Relaxed structures from a DFT study of the gas-phase reaction HfCpCl3 + cyclo[NHSiH2NHSiH2] → Hf(cyclo[NSiH2NHSiH2])Cl3 + CpH; second reactant: a molecular model of a silazane ring of two Si, surface modeled: silicon nitride

They can include metastable forms and fragments. Learned potentials proposed many of the starting structures.

The reactants' complex (5 C, 3 Cl, 11 H, 1 Hf, 2 N and 2 Si atoms, singlet), relaxed in ωB97X-D3(BJ):
24
pbc="F F F"
Hf -0.261 0.913 0.649
C -2.23 0.305 -0.762
H -2.738 -0.634 -0.549
C -2.5 1.554 -0.15
H -3.242 1.74 0.625
C -1.59 2.508 -0.677
H -1.516 3.553 -0.377
C -0.756 1.849 -1.613
H 0.062 2.304 -2.169
C -1.15 0.486 -1.663
H -0.706 -0.286 -2.29
Cl -1.002 -0.984 1.956
Cl -0.668 2.347 2.509
Cl 1.891 2.034 0.315
N 1.173 -0.745 -0.163
H 1.609 -0.316 -0.972
Si 0.861 -2.504 -0.257
H 1.402 -3.001 -1.55
H -0.543 -2.94 -0.147
N 1.9 -2.696 1.099
H 2.035 -3.457 1.74
Si 2.324 -1.022 1.193
H 3.72 -0.699 0.83
H 1.923 -0.309 2.423
